Relaxed structures from a DFT study of these cases:
- a 2-atom Ta cluster on bare θ-TaN(0001), ending in Ta
- a single Ta adatom on bare θ-TaN(0001), ending in Ta
- a 3-atom Ta cluster on bare θ-TaN(0001), ending in Ta
- a 4-atom Ta cluster on bare θ-TaN(0001), ending in Ta
- a 5-atom Ta cluster on bare θ-TaN(0001), ending in Ta
- a 6-atom Ta cluster on bare θ-TaN(0001), ending in Ta

They can include metastable forms and reference structures, such as a clean host or a free molecule. Learned potentials proposed many of the starting structures, and made any amorphous part.

A slab (N36Ta49, net moment 0.9 μB), relaxed in PBEsol with the first 36 atoms held:
85
Lattice="10.1499 0 0 -5.0749 8.79 0 0 0 27.1" pbc="T T F"
Ta 0 0 2
Ta 5.075 0 2
Ta 2.537 1.465 2
Ta 7.612 1.465 2
Ta 0 2.93 2
Ta 5.075 2.93 2
Ta -2.538 4.395 2
Ta 2.537 4.395 2
Ta 0 5.86 2
Ta 5.075 5.86 2
Ta -2.538 7.325 2
Ta 2.537 7.325 2
N 3.383 0 3.44
N 8.458 0 3.44
N 0.846 1.465 3.44
N 5.921 1.465 3.44
N -1.692 2.93 3.44
N 3.383 2.93 3.44
N 0.846 4.395 3.44
N 5.921 4.395 3.44
N -1.692 5.86 3.44
N 3.383 5.86 3.44
N -4.229 7.325 3.44
N 0.846 7.325 3.44
Ta 0 0 4.88
Ta 5.075 0 4.88
Ta 2.537 1.465 4.88
Ta 7.612 1.465 4.88
Ta 0 2.93 4.88
Ta 5.075 2.93 4.88
Ta -2.538 4.395 4.88
Ta 2.537 4.395 4.88
Ta 0 5.86 4.88
Ta 5.075 5.86 4.88
Ta -2.538 7.325 4.88
Ta 2.537 7.325 4.88
N 3.383 0 6.317
N 8.455 0 6.316
N 0.846 1.465 6.317
N 5.92 1.464 6.319
N -1.69 2.93 6.319
N 3.384 2.932 6.315
N 0.845 4.394 6.319
N 5.92 4.397 6.319
N -1.691 5.858 6.316
N 3.385 5.86 6.319
N -4.23 7.324 6.317
N 0.845 7.326 6.319
Ta 5.072 0 7.763
Ta 10.145 0 7.751
Ta 2.539 1.469 7.75
Ta 7.609 1.466 7.756
Ta 0.001 2.927 7.763
Ta 5.077 2.932 7.757
Ta 2.537 4.398 7.757
Ta 7.612 4.392 7.756
Ta 0.002 5.858 7.756
Ta 5.076 5.862 7.764
Ta -2.536 7.321 7.751
Ta 2.535 7.323 7.756
N 8.418 0 9.146
N 3.403 2.965 9.146
N -1.672 5.826 9.146
N 3.388 -0.001 9.168
N 0.843 1.469 9.167
N 5.922 1.466 9.172
N 8.455 2.931 9.172
N 0.846 4.397 9.172
N 5.92 4.393 9.173
N 3.381 5.858 9.173
N 0.848 7.323 9.172
N 5.918 7.321 9.169
Ta 10.111 0 10.588
Ta 2.557 1.499 10.586
Ta 7.61 1.46 10.622
Ta -0.004 2.935 10.645
Ta 5.071 2.933 10.624
Ta -2.533 4.395 10.621
Ta 2.542 4.394 10.624
Ta -0.004 5.855 10.622
Ta 5.071 5.855 10.646
Ta -2.518 7.292 10.588
Ta 2.535 7.329 10.621
Ta 0.006 8.789 10.645
Ta 1.695 0.006 12.599

A slab (N36Ta49, net moment 3.7 μB), relaxed in r2SCAN+rVV10 with the first 36 atoms held:
85
Lattice="10.1499 0 0 -5.0749 8.79 0 0 0 27.1" pbc="T T F"
Ta 0 0 2
Ta 5.075 0 2
Ta 2.537 1.465 2
Ta 7.612 1.465 2
Ta 0 2.93 2
Ta 5.075 2.93 2
Ta -2.538 4.395 2
Ta 2.537 4.395 2
Ta 0 5.86 2
Ta 5.075 5.86 2
Ta -2.538 7.325 2
Ta 2.537 7.325 2
N 3.383 0 3.44
N 8.458 0 3.44
N 0.846 1.465 3.44
N 5.921 1.465 3.44
N -1.692 2.93 3.44
N 3.383 2.93 3.44
N 0.846 4.395 3.44
N 5.921 4.395 3.44
N -1.692 5.86 3.44
N 3.383 5.86 3.44
N -4.229 7.325 3.44
N 0.846 7.325 3.44
Ta 0 0 4.88
Ta 5.075 0 4.88
Ta 2.537 1.465 4.88
Ta 7.612 1.465 4.88
Ta 0 2.93 4.88
Ta 5.075 2.93 4.88
Ta -2.538 4.395 4.88
Ta 2.537 4.395 4.88
Ta 0 5.86 4.88
Ta 5.075 5.86 4.88
Ta -2.538 7.325 4.88
Ta 2.537 7.325 4.88
N 3.385 0 6.323
N 8.456 0 6.322
N 0.845 1.466 6.323
N 5.92 1.464 6.326
N -1.691 2.93 6.326
N 3.384 2.932 6.322
N 0.845 4.394 6.326
N 5.92 4.396 6.326
N -1.691 5.858 6.322
N 3.384 5.86 6.325
N 0.846 7.326 6.326
N 5.92 7.324 6.322
Ta 5.074 0 7.773
Ta 10.148 0 7.76
Ta 2.538 1.466 7.76
Ta 7.612 1.466 7.769
Ta 0 2.93 7.773
Ta 5.076 2.93 7.768
Ta 2.537 4.396 7.768
Ta 7.611 4.394 7.769
Ta 0.001 5.86 7.769
Ta 5.075 5.86 7.773
Ta -2.537 7.324 7.76
Ta 2.537 7.324 7.769
N 3.391 0 9.181
N 8.433 0 9.169
N 0.842 1.473 9.181
N 5.926 1.466 9.19
N -1.695 2.934 9.19
N 3.395 2.951 9.169
N 0.843 4.4 9.19
N 5.918 4.39 9.189
N -1.679 5.839 9.169
N 3.38 5.856 9.189
N 0.851 7.325 9.19
N 5.916 7.317 9.181
Ta 10.115 0 10.616
Ta 2.555 1.495 10.618
Ta -2.52 7.295 10.617
Ta 5.085 0.001 10.67
Ta 7.609 1.461 10.654
Ta -0.005 2.939 10.67
Ta 5.074 2.935 10.653
Ta -2.532 4.394 10.655
Ta 2.542 4.396 10.653
Ta -0.002 5.856 10.654
Ta 5.07 5.851 10.669
Ta 2.534 7.329 10.655
Ta 1.691 0 12.661

A slab (N36Ta49, net moment 1.2 μB), relaxed in RPBE with the first 36 atoms held:
85
Lattice="10.1499 0 0 -5.0749 8.79 0 0 0 27.1" pbc="T T F"
Ta 0 0 2
Ta 5.075 0 2
Ta 2.537 1.465 2
Ta 7.612 1.465 2
Ta 0 2.93 2
Ta 5.075 2.93 2
Ta -2.538 4.395 2
Ta 2.537 4.395 2
Ta 0 5.86 2
Ta 5.075 5.86 2
Ta -2.538 7.325 2
Ta 2.537 7.325 2
N 3.383 0 3.44
N 8.458 0 3.44
N 0.846 1.465 3.44
N 5.921 1.465 3.44
N -1.692 2.93 3.44
N 3.383 2.93 3.44
N 0.846 4.395 3.44
N 5.921 4.395 3.44
N -1.692 5.86 3.44
N 3.383 5.86 3.44
N -4.229 7.325 3.44
N 0.846 7.325 3.44
Ta 0 0 4.88
Ta 5.075 0 4.88
Ta 2.537 1.465 4.88
Ta 7.612 1.465 4.88
Ta 0 2.93 4.88
Ta 5.075 2.93 4.88
Ta -2.538 4.395 4.88
Ta 2.537 4.395 4.88
Ta 0 5.86 4.88
Ta 5.075 5.86 4.88
Ta -2.538 7.325 4.88
Ta 2.537 7.325 4.88
N 3.384 0 6.345
N 8.456 0 6.344
N 0.845 1.465 6.345
N 5.92 1.464 6.347
N -1.691 2.93 6.347
N 3.384 2.932 6.344
N 0.845 4.394 6.347
N 5.92 4.396 6.347
N -1.691 5.859 6.344
N 3.384 5.86 6.347
N -4.229 7.325 6.345
N 0.845 7.326 6.347
Ta 5.072 0 7.818
Ta 10.148 0 7.806
Ta 2.538 1.467 7.806
Ta 7.611 1.466 7.812
Ta 0.001 2.928 7.818
Ta 5.076 2.931 7.811
Ta 2.537 4.397 7.811
Ta 7.612 4.393 7.812
Ta 0.001 5.86 7.812
Ta 5.076 5.862 7.817
Ta -2.537 7.323 7.806
Ta 2.536 7.324 7.812
N 8.428 0 9.232
N 3.398 2.956 9.232
N -1.677 5.834 9.232
N 3.39 0 9.252
N 0.842 1.472 9.251
N 5.924 1.466 9.257
N -1.694 2.933 9.257
N 0.844 4.399 9.257
N 5.919 4.391 9.256
N 3.381 5.857 9.256
N 0.849 7.325 9.257
N 5.917 7.318 9.251
Ta 10.114 0 10.707
Ta 2.555 1.496 10.708
Ta 7.613 1.461 10.736
Ta 5.072 2.932 10.735
Ta -2.534 4.397 10.736
Ta 2.54 4.393 10.734
Ta -0.003 5.859 10.736
Ta -2.52 7.294 10.707
Ta 2.537 7.329 10.736
Ta 5.085 0 10.759
Ta -0.005 2.939 10.759
Ta 5.069 5.85 10.758
Ta 1.691 0.002 12.783

A slab (N36Ta50), relaxed in PBEsol with the first 36 atoms held:
86
Lattice="10.1499 0 0 -5.0749 8.79 0 0 0 27.1" pbc="T T F"
Ta 0 0 2
Ta 5.075 0 2
Ta 2.537 1.465 2
Ta 7.612 1.465 2
Ta 0 2.93 2
Ta 5.075 2.93 2
Ta -2.538 4.395 2
Ta 2.537 4.395 2
Ta 0 5.86 2
Ta 5.075 5.86 2
Ta -2.538 7.325 2
Ta 2.537 7.325 2
N 3.383 0 3.44
N 8.458 0 3.44
N 0.846 1.465 3.44
N 5.921 1.465 3.44
N -1.692 2.93 3.44
N 3.383 2.93 3.44
N 0.846 4.395 3.44
N 5.921 4.395 3.44
N -1.692 5.86 3.44
N 3.383 5.86 3.44
N -4.229 7.325 3.44
N 0.846 7.325 3.44
Ta 0 0 4.88
Ta 5.075 0 4.88
Ta 2.537 1.465 4.88
Ta 7.612 1.465 4.88
Ta 0 2.93 4.88
Ta 5.075 2.93 4.88
Ta -2.538 4.395 4.88
Ta 2.537 4.395 4.88
Ta 0 5.86 4.88
Ta 5.075 5.86 4.88
Ta -2.538 7.325 4.88
Ta 2.537 7.325 4.88
N 3.383 0.002 6.316
N 8.458 0.003 6.317
N 0.846 1.465 6.318
N 5.922 1.468 6.319
N -1.692 2.931 6.32
N 3.383 2.929 6.32
N 0.847 4.392 6.319
N 5.92 4.395 6.319
N -1.692 5.858 6.316
N 3.384 5.858 6.318
N 0.845 7.325 6.313
N 5.919 7.325 6.318
Ta -2.535 7.325 7.746
Ta 2.535 7.325 7.748
Ta 5.074 0.004 7.75
Ta 10.147 0.003 7.756
Ta 2.536 1.468 7.761
Ta 7.613 1.467 7.762
Ta 0 2.927 7.761
Ta 5.075 2.933 7.761
Ta 2.538 4.393 7.763
Ta 7.611 4.391 7.76
Ta -0.001 5.856 7.75
Ta 5.072 5.858 7.757
N 3.403 0.031 9.149
N -1.672 5.83 9.149
N 0.817 7.325 9.142
N 8.45 0.011 9.172
N 0.854 1.475 9.17
N 5.923 1.47 9.169
N -1.695 2.935 9.187
N 3.381 2.925 9.187
N 0.848 4.39 9.169
N 5.928 4.385 9.171
N 3.375 5.849 9.173
N 5.911 7.325 9.164
Ta 0.015 0 10.64
Ta 5.094 0.017 10.617
Ta 2.553 1.449 10.643
Ta 7.605 1.484 10.639
Ta 0.006 2.939 10.627
Ta 5.08 2.923 10.627
Ta -2.522 4.408 10.642
Ta 2.531 4.376 10.639
Ta 0.019 5.843 10.617
Ta 5.091 5.861 10.642
Ta -2.514 7.324 10.565
Ta 2.476 7.325 10.574
Ta 3.933 7.329 12.709
Ta -3.794 7.336 12.761

A slab (N36Ta50, net moment 5.1 μB), relaxed in r2SCAN+rVV10 with the first 36 atoms held:
86
Lattice="10.1499 0 0 -5.0749 8.79 0 0 0 27.1" pbc="T T F"
Ta 0 0 2
Ta 5.075 0 2
Ta 2.537 1.465 2
Ta 7.612 1.465 2
Ta 0 2.93 2
Ta 5.075 2.93 2
Ta -2.538 4.395 2
Ta 2.537 4.395 2
Ta 0 5.86 2
Ta 5.075 5.86 2
Ta -2.538 7.325 2
Ta 2.537 7.325 2
N 3.383 0 3.44
N 8.458 0 3.44
N 0.846 1.465 3.44
N 5.921 1.465 3.44
N -1.692 2.93 3.44
N 3.383 2.93 3.44
N 0.846 4.395 3.44
N 5.921 4.395 3.44
N -1.692 5.86 3.44
N 3.383 5.86 3.44
N -4.229 7.325 3.44
N 0.846 7.325 3.44
Ta 0 0 4.88
Ta 5.075 0 4.88
Ta 2.537 1.465 4.88
Ta 7.612 1.465 4.88
Ta 0 2.93 4.88
Ta 5.075 2.93 4.88
Ta -2.538 4.395 4.88
Ta 2.537 4.395 4.88
Ta 0 5.86 4.88
Ta 5.075 5.86 4.88
Ta -2.538 7.325 4.88
Ta 2.537 7.325 4.88
N 3.383 0.002 6.322
N 8.458 0.002 6.323
N 0.846 1.466 6.324
N 5.921 1.467 6.325
N -1.692 2.93 6.326
N 3.383 2.93 6.326
N 0.846 4.393 6.325
N 5.921 4.395 6.324
N -1.692 5.858 6.322
N 3.383 5.858 6.323
N 0.844 7.325 6.319
N 5.92 7.325 6.324
Ta 5.074 0.004 7.763
Ta 10.147 0.002 7.768
Ta 2.536 1.469 7.772
Ta 7.613 1.466 7.774
Ta 0 2.928 7.772
Ta 5.075 2.932 7.772
Ta 2.538 4.394 7.774
Ta 7.611 4.391 7.772
Ta -0.001 5.856 7.763
Ta 5.072 5.858 7.768
Ta -2.535 7.325 7.758
Ta 2.536 7.325 7.759
N 3.402 0.029 9.167
N 8.45 0.01 9.19
N 0.854 1.477 9.186
N 5.922 1.47 9.189
N -1.694 2.934 9.204
N 3.381 2.926 9.204
N 0.847 4.39 9.189
N 5.929 4.383 9.187
N -1.673 5.831 9.166
N 3.375 5.85 9.19
N 0.82 7.325 9.159
N 5.91 7.325 9.182
Ta -2.511 7.324 10.591
Ta 2.473 7.325 10.6
Ta 0.012 0.007 10.664
Ta 5.093 0.014 10.652
Ta 2.55 1.453 10.672
Ta 7.604 1.486 10.668
Ta 0.006 2.933 10.656
Ta 5.081 2.927 10.656
Ta -2.525 4.406 10.671
Ta 2.529 4.374 10.668
Ta 0.018 5.845 10.652
Ta 5.088 5.854 10.665
Ta 3.942 7.329 12.736
Ta -3.778 7.333 12.792

A slab (N36Ta50), relaxed in RPBE with the first 36 atoms held:
86
Lattice="10.1499 0 0 -5.0749 8.79 0 0 0 27.1" pbc="T T F"
Ta 0 0 2
Ta 5.075 0 2
Ta 2.537 1.465 2
Ta 7.612 1.465 2
Ta 0 2.93 2
Ta 5.075 2.93 2
Ta -2.538 4.395 2
Ta 2.537 4.395 2
Ta 0 5.86 2
Ta 5.075 5.86 2
Ta -2.538 7.325 2
Ta 2.537 7.325 2
N 3.383 0 3.44
N 8.458 0 3.44
N 0.846 1.465 3.44
N 5.921 1.465 3.44
N -1.692 2.93 3.44
N 3.383 2.93 3.44
N 0.846 4.395 3.44
N 5.921 4.395 3.44
N -1.692 5.86 3.44
N 3.383 5.86 3.44
N -4.229 7.325 3.44
N 0.846 7.325 3.44
Ta 0 0 4.88
Ta 5.075 0 4.88
Ta 2.537 1.465 4.88
Ta 7.612 1.465 4.88
Ta 0 2.93 4.88
Ta 5.075 2.93 4.88
Ta -2.538 4.395 4.88
Ta 2.537 4.395 4.88
Ta 0 5.86 4.88
Ta 5.075 5.86 4.88
Ta -2.538 7.325 4.88
Ta 2.537 7.325 4.88
N 3.383 0.002 6.344
N 8.459 0.002 6.346
N 0.845 1.465 6.347
N 5.922 1.468 6.347
N -1.692 2.931 6.348
N 3.382 2.93 6.348
N 0.847 4.392 6.347
N 5.92 4.395 6.347
N -1.692 5.858 6.344
N 3.384 5.858 6.346
N 0.845 7.325 6.341
N 5.919 7.325 6.346
Ta 5.074 0.004 7.805
Ta 10.147 0.002 7.814
Ta 2.536 1.468 7.816
Ta 7.613 1.467 7.817
Ta 0 2.927 7.816
Ta 5.075 2.933 7.816
Ta 2.538 4.394 7.818
Ta 7.611 4.392 7.816
Ta 0 5.856 7.804
Ta 5.072 5.858 7.815
Ta -2.536 7.325 7.801
Ta 2.536 7.325 7.803
N 3.402 0.028 9.231
N -1.673 5.832 9.231
N 0.819 7.325 9.223
N 8.451 0.011 9.256
N 0.852 1.473 9.256
N 5.923 1.47 9.254
N -1.695 2.934 9.272
N 3.38 2.926 9.271
N 0.848 4.39 9.255
N 5.927 4.388 9.256
N 3.376 5.849 9.256
N 5.912 7.325 9.252
Ta 5.092 0.016 10.73
Ta 0.005 2.934 10.74
Ta 5.08 2.926 10.739
Ta 0.018 5.844 10.73
Ta -2.507 7.325 10.676
Ta 2.477 7.325 10.684
Ta 0.014 0.001 10.764
Ta 2.55 1.454 10.756
Ta 7.605 1.483 10.752
Ta -2.524 4.406 10.755
Ta 2.53 4.377 10.753
Ta 5.09 5.86 10.766
Ta -3.776 7.333 12.93
Ta 3.916 7.33 12.88

A slab (N36Ta51), relaxed in PBEsol with the first 36 atoms held:
87
Lattice="10.1499 0 0 -5.0749 8.79 0 0 0 27.1" pbc="T T F"
Ta 0 0 2
Ta 5.075 0 2
Ta 2.537 1.465 2
Ta 7.612 1.465 2
Ta 0 2.93 2
Ta 5.075 2.93 2
Ta -2.538 4.395 2
Ta 2.537 4.395 2
Ta 0 5.86 2
Ta 5.075 5.86 2
Ta -2.538 7.325 2
Ta 2.537 7.325 2
N 3.383 0 3.44
N 8.458 0 3.44
N 0.846 1.465 3.44
N 5.921 1.465 3.44
N -1.692 2.93 3.44
N 3.383 2.93 3.44
N 0.846 4.395 3.44
N 5.921 4.395 3.44
N -1.692 5.86 3.44
N 3.383 5.86 3.44
N -4.229 7.325 3.44
N 0.846 7.325 3.44
Ta 0 0 4.88
Ta 5.075 0 4.88
Ta 2.537 1.465 4.88
Ta 7.612 1.465 4.88
Ta 0 2.93 4.88
Ta 5.075 2.93 4.88
Ta -2.538 4.395 4.88
Ta 2.537 4.395 4.88
Ta 0 5.86 4.88
Ta 5.075 5.86 4.88
Ta -2.538 7.325 4.88
Ta 2.537 7.325 4.88
N 3.383 0.001 6.318
N 0.846 1.463 6.314
N 5.921 1.463 6.32
N 3.385 2.93 6.317
N 8.456 2.926 6.317
N 0.849 4.394 6.314
N 5.919 4.395 6.314
N -1.694 5.862 6.314
N 3.384 5.861 6.318
N -4.23 7.327 6.317
N 0.847 7.327 6.315
N 3.381 8.789 6.32
Ta -0.001 2.925 7.746
Ta 7.608 4.392 7.746
Ta 0.001 5.862 7.741
Ta 5.076 -0.001 7.763
Ta 10.149 0 7.758
Ta 2.538 1.465 7.759
Ta 7.61 1.462 7.767
Ta 5.075 2.929 7.758
Ta 2.542 4.396 7.756
Ta 5.074 5.861 7.759
Ta -2.539 7.33 7.756
Ta 2.536 7.326 7.763
N 0.857 4.389 9.143
N -1.702 5.867 9.143
N 3.389 0.027 9.171
N 0.857 1.449 9.158
N 5.912 1.453 9.18
N 3.404 2.915 9.163
N 8.452 2.92 9.163
N 5.901 4.397 9.158
N 3.404 5.879 9.171
N 0.847 7.328 9.167
N 5.897 7.336 9.163
N 3.377 8.777 9.18
Ta 10.121 0.019 10.627
Ta 2.553 1.502 10.636
Ta 0.021 2.926 10.607
Ta 5.105 2.915 10.627
Ta 2.551 4.382 10.617
Ta 7.599 4.412 10.607
Ta -0.015 5.835 10.6
Ta 5.099 5.892 10.636
Ta -2.555 7.33 10.617
Ta 2.544 7.295 10.637
Ta -0.029 8.781 10.637
Ta 7.598 1.44 10.656
Ta -1.434 3.378 12.805
Ta 0.907 4.586 12.806
Ta -1.556 6.009 12.806

A slab (N36Ta51, net moment 5.8 μB), relaxed in r2SCAN+rVV10 with the first 36 atoms held:
87
Lattice="10.1499 0 0 -5.0749 8.79 0 0 0 27.1" pbc="T T F"
Ta 0 0 2
Ta 5.075 0 2
Ta 2.537 1.465 2
Ta 7.612 1.465 2
Ta 0 2.93 2
Ta 5.075 2.93 2
Ta -2.538 4.395 2
Ta 2.537 4.395 2
Ta 0 5.86 2
Ta 5.075 5.86 2
Ta -2.538 7.325 2
Ta 2.537 7.325 2
N 3.383 0 3.44
N 8.458 0 3.44
N 0.846 1.465 3.44
N 5.921 1.465 3.44
N -1.692 2.93 3.44
N 3.383 2.93 3.44
N 0.846 4.395 3.44
N 5.921 4.395 3.44
N -1.692 5.86 3.44
N 3.383 5.86 3.44
N -4.229 7.325 3.44
N 0.846 7.325 3.44
Ta 0 0 4.88
Ta 5.075 0 4.88
Ta 2.537 1.465 4.88
Ta 7.612 1.465 4.88
Ta 0 2.93 4.88
Ta 5.075 2.93 4.88
Ta -2.538 4.395 4.88
Ta 2.537 4.395 4.88
Ta 0 5.86 4.88
Ta 5.075 5.86 4.88
Ta -2.538 7.325 4.88
Ta 2.537 7.325 4.88
N 3.384 0.001 6.323
N 8.456 0 6.326
N 0.846 1.464 6.32
N 5.921 1.463 6.326
N 3.385 2.929 6.322
N 8.456 2.926 6.323
N 0.849 4.394 6.319
N 5.919 4.395 6.32
N -1.694 5.862 6.319
N 3.384 5.861 6.323
N 0.847 7.328 6.32
N 5.918 7.326 6.322
Ta 5.076 0 7.775
Ta 10.148 0 7.77
Ta 2.539 1.464 7.77
Ta 7.611 1.462 7.78
Ta -0.001 2.926 7.759
Ta 5.076 2.928 7.77
Ta 2.543 4.395 7.765
Ta 7.61 4.392 7.758
Ta 0.001 5.862 7.752
Ta 5.073 5.861 7.77
Ta -2.541 7.33 7.765
Ta 2.536 7.326 7.775
N 3.389 0.022 9.187
N 0.855 1.451 9.176
N 5.91 1.456 9.199
N 3.402 2.912 9.18
N 8.452 2.92 9.185
N 0.858 4.389 9.158
N 5.903 4.396 9.176
N -1.703 5.868 9.158
N 3.4 5.876 9.187
N 0.849 7.331 9.184
N 5.895 7.332 9.18
N 3.38 8.776 9.199
Ta 0.025 2.934 10.633
Ta -2.547 4.419 10.634
Ta 2.564 4.377 10.644
Ta -0.013 5.838 10.626
Ta -2.566 7.339 10.644
Ta 10.116 0.019 10.657
Ta 7.6 1.444 10.696
Ta 2.553 1.498 10.662
Ta 5.108 2.911 10.657
Ta 5.096 5.89 10.662
Ta 2.543 7.296 10.67
Ta -0.029 8.781 10.67
Ta -1.464 3.324 12.823
Ta 0.93 4.616 12.817
Ta -1.542 6.044 12.817

A slab (N36Ta51), relaxed in RPBE with the first 36 atoms held:
87
Lattice="10.1499 0 0 -5.0749 8.79 0 0 0 27.1" pbc="T T F"
Ta 0 0 2
Ta 5.075 0 2
Ta 2.537 1.465 2
Ta 7.612 1.465 2
Ta 0 2.93 2
Ta 5.075 2.93 2
Ta -2.538 4.395 2
Ta 2.537 4.395 2
Ta 0 5.86 2
Ta 5.075 5.86 2
Ta -2.538 7.325 2
Ta 2.537 7.325 2
N 3.383 0 3.44
N 8.458 0 3.44
N 0.846 1.465 3.44
N 5.921 1.465 3.44
N -1.692 2.93 3.44
N 3.383 2.93 3.44
N 0.846 4.395 3.44
N 5.921 4.395 3.44
N -1.692 5.86 3.44
N 3.383 5.86 3.44
N -4.229 7.325 3.44
N 0.846 7.325 3.44
Ta 0 0 4.88
Ta 5.075 0 4.88
Ta 2.537 1.465 4.88
Ta 7.612 1.465 4.88
Ta 0 2.93 4.88
Ta 5.075 2.93 4.88
Ta -2.538 4.395 4.88
Ta 2.537 4.395 4.88
Ta 0 5.86 4.88
Ta 5.075 5.86 4.88
Ta -2.538 7.325 4.88
Ta 2.537 7.325 4.88
N 3.383 0.001 6.346
N 0.846 1.464 6.343
N 5.921 1.463 6.348
N 3.385 2.93 6.346
N 8.456 2.927 6.345
N 0.848 4.394 6.342
N 5.92 4.395 6.343
N -1.694 5.862 6.342
N 3.384 5.861 6.346
N -4.23 7.326 6.346
N 0.847 7.327 6.344
N 3.381 8.789 6.348
Ta 10.148 0 7.813
Ta 2.538 1.465 7.814
Ta 7.611 1.462 7.821
Ta -0.002 2.926 7.804
Ta 5.076 2.929 7.813
Ta 2.541 4.396 7.811
Ta 7.61 4.392 7.804
Ta 0 5.861 7.799
Ta 5.075 5.861 7.814
Ta -2.539 7.329 7.811
Ta 2.536 7.325 7.817
Ta 0 8.789 7.817
N 0.854 1.452 9.243
N 3.403 2.917 9.247
N 0.856 4.39 9.231
N 5.905 4.396 9.243
N -1.701 5.866 9.231
N 5.9 7.335 9.247
N 3.387 0.025 9.254
N 5.913 1.454 9.264
N 8.452 2.92 9.252
N 3.403 5.876 9.254
N 0.846 7.326 9.251
N 3.377 8.778 9.264
Ta 10.123 0.018 10.742
Ta 2.551 1.498 10.749
Ta 0.02 2.924 10.726
Ta 5.103 2.916 10.742
Ta 2.554 4.384 10.725
Ta 7.597 4.41 10.726
Ta -0.012 5.84 10.721
Ta 5.096 5.889 10.749
Ta -2.556 7.334 10.725
Ta 7.597 1.439 10.764
Ta 2.543 7.299 10.75
Ta -0.026 8.782 10.75
Ta -1.441 3.365 12.978
Ta 0.926 4.602 12.981
Ta -1.552 6.033 12.981

A slab (N36Ta52), relaxed in PBEsol with the first 36 atoms held:
88
Lattice="10.1499 0 0 -5.0749 8.79 0 0 0 27.1" pbc="T T F"
Ta 0 0 2
Ta 5.075 0 2
Ta 2.537 1.465 2
Ta 7.612 1.465 2
Ta 0 2.93 2
Ta 5.075 2.93 2
Ta -2.538 4.395 2
Ta 2.537 4.395 2
Ta 0 5.86 2
Ta 5.075 5.86 2
Ta -2.538 7.325 2
Ta 2.537 7.325 2
N 3.383 0 3.44
N 8.458 0 3.44
N 0.846 1.465 3.44
N 5.921 1.465 3.44
N -1.692 2.93 3.44
N 3.383 2.93 3.44
N 0.846 4.395 3.44
N 5.921 4.395 3.44
N -1.692 5.86 3.44
N 3.383 5.86 3.44
N -4.229 7.325 3.44
N 0.846 7.325 3.44
Ta 0 0 4.88
Ta 5.075 0 4.88
Ta 2.537 1.465 4.88
Ta 7.612 1.465 4.88
Ta 0 2.93 4.88
Ta 5.075 2.93 4.88
Ta -2.538 4.395 4.88
Ta 2.537 4.395 4.88
Ta 0 5.86 4.88
Ta 5.075 5.86 4.88
Ta -2.538 7.325 4.88
Ta 2.537 7.325 4.88
N 3.38 0.003 6.313
N 0.844 1.466 6.32
N 5.923 1.467 6.314
N 3.381 2.932 6.318
N 8.459 2.927 6.319
N 0.848 4.393 6.318
N 5.92 4.397 6.316
N -1.691 5.856 6.314
N 3.383 5.861 6.322
N 0.85 7.323 6.317
N 5.917 7.327 6.316
N 3.384 8.788 6.322
Ta 5.078 0.002 7.738
Ta 0.006 5.857 7.749
Ta -2.541 7.323 7.74
Ta 10.147 0 7.767
Ta 2.532 1.472 7.756
Ta 7.615 1.463 7.761
Ta 0.002 2.927 7.764
Ta 5.075 2.934 7.751
Ta 2.538 4.396 7.765
Ta 7.614 4.39 7.751
Ta 5.072 5.864 7.76
Ta 2.54 7.326 7.768
N 3.364 0.009 9.137
N 5.914 4.412 9.146
N -1.678 5.841 9.143
N 8.457 0 9.192
N 0.832 1.47 9.184
N 5.936 1.47 9.154
N 3.377 2.945 9.172
N 8.471 2.9 9.168
N 0.853 4.383 9.172
N 3.391 5.859 9.192
N 0.856 7.319 9.166
N 5.909 7.325 9.167
Ta 5.028 0.018 10.567
Ta 7.6 1.432 10.644
Ta 2.526 1.477 10.649
Ta -0.029 2.92 10.647
Ta 5.092 2.974 10.6
Ta -2.521 4.371 10.613
Ta 2.544 4.418 10.648
Ta 0.005 5.84 10.623
Ta 5.085 5.855 10.639
Ta -2.528 7.294 10.594
Ta -5.071 8.787 10.643
Ta 2.536 7.309 10.656
Ta 4.467 1.537 12.762
Ta -1.832 5.743 12.801
Ta 0.115 7.486 12.862
Ta -2.395 8.53 12.918
